Relaxed point defects in AgHg2BSe4 (I-4)

Each is one defect in a periodic cell, named by the atoms that it adds and removes. Nearby atoms may have rearranged, and its site needn't be the most stable one. Unless it was free, the lattice is the bulk crystal's, which may come from another functional.

One interstitial H atom (Ag6B6HHg12Se24, charge +1), loosely relaxed in r2SCAN:
49
Lattice="2.904 -8.712 -5.7257 2.904 8.712 -5.7257 8.712 -2.904 5.7257" pbc="T T T"
Se 7.502 -1.12 -9.794
Hg 5.755 2.923 -8.584
Hg 5.813 -2.835 -8.514
B 8.717 0.022 -8.545
Se 7.594 1.292 -7.353
Se 4.111 -1.228 -7.263
Se 9.841 -1.194 -7.305
Se 4.039 4.579 -7.291
Hg 5.767 0.276 -5.758
Hg 5.775 -5.805 -5.68
Ag 2.928 -2.952 -5.686
Ag 2.935 2.854 -5.698
Hg 5.772 5.846 -5.693
Ag 8.744 -2.843 -5.579
Ag 8.76 2.925 -5.65
Se 7.03 -7.573 -4.093
Se 10.459 -4.093 -4.064
Se 12.849 -1.796 -4.056
Se 6.9 -1.686 -4.12
Se 10.389 1.665 -4.07
Se 6.975 4.062 -4.087
Se 4.608 -4.054 -4.043
Se 4.547 1.77 -3.968
Hg 9.065 -0.521 -3.231
Hg 8.689 -5.809 -2.938
B 11.676 -2.963 -2.788
B 5.814 -2.894 -2.799
Hg 2.812 -0.058 -2.767
B 11.602 2.849 -2.801
B 5.714 3.032 -2.804
H 7.635 1.176 -2.408
Se 10.416 4.126 -1.703
Se 10.466 -7.482 -1.626
Se 6.974 -4.115 -1.619
Se 4.644 -1.691 -1.588
Se 1.13 1.681 -1.564
Se 10.538 -1.833 -1.505
Se 4.611 4.218 -1.54
Se 6.824 1.942 -1.423
Hg 8.793 -8.745 -0.016
Ag 5.838 -0.056 0.028
Ag 11.575 5.731 -0.003
Hg 8.654 -2.999 0.089
Hg 9.027 2.947 0.153
Se 9.907 -4.746 1.657
Se 7.525 -1.161 1.654
Se 9.998 1.092 1.709
Hg 5.698 -2.823 2.767
B 8.718 0.002 2.924

One interstitial H atom (Ag6B6HHg12Se24, charge -1), loosely relaxed in r2SCAN:
49
Lattice="2.904 -8.712 -5.7257 2.904 8.712 -5.7257 8.712 -2.904 5.7257" pbc="T T T"
Se 7.471 -1.003 -9.853
B 8.727 0.041 -8.518
Hg 5.836 2.949 -8.469
Hg 6.069 -2.76 -8.432
Se 3.97 -1.343 -7.453
Se 9.79 -1.329 -7.428
Se 7.519 1.182 -7.275
Se 3.989 4.535 -7.278
Hg 11.631 -0.303 -5.875
Hg 5.408 0.112 -5.865
Hg 5.678 -6.029 -5.639
Ag 8.687 2.816 -5.575
Ag 8.551 -2.854 -5.543
Se 10.537 -4.107 -4.306
Se 10.498 1.61 -4.163
Se 4.617 -4.077 -4.075
Se 12.877 -1.781 -4.066
Se 6.845 -1.663 -4.079
Se 6.948 4.149 -4.117
Se 7.08 -7.534 -3.994
Se 4.565 1.675 -4.036
Hg 2.771 0.012 -3.321
Hg 8.521 0.158 -3.142
Hg 8.787 -5.581 -3.009
B 11.58 -2.958 -2.939
B 5.796 -2.897 -2.783
B 11.555 2.836 -2.804
B 6.541 3.717 -2.122
Se 10.384 -1.717 -1.817
Se 10.374 -7.534 -1.673
Se 4.597 -1.663 -1.667
Se 10.285 3.984 -1.74
Se 6.895 -4.193 -1.6
Se 1.093 1.589 -1.601
Se 6.935 1.759 -1.547
Se 4.571 4.099 -1.498
H 7.254 4.415 -1.492
Hg 8.819 -3.036 -0.183
Hg 2.77 -2.713 -0.094
Ag 11.373 5.645 -0.129
Ag 11.605 -5.956 0
Ag 11.568 -0.272 -0.013
Ag 5.729 -0.079 0.044
Hg 8.93 2.37 0.004
Se 7.691 -1.125 1.49
Se 9.859 -4.775 1.597
Se 10.129 1.073 1.85
Hg 5.826 -2.77 2.184
B 8.748 0.002 2.959
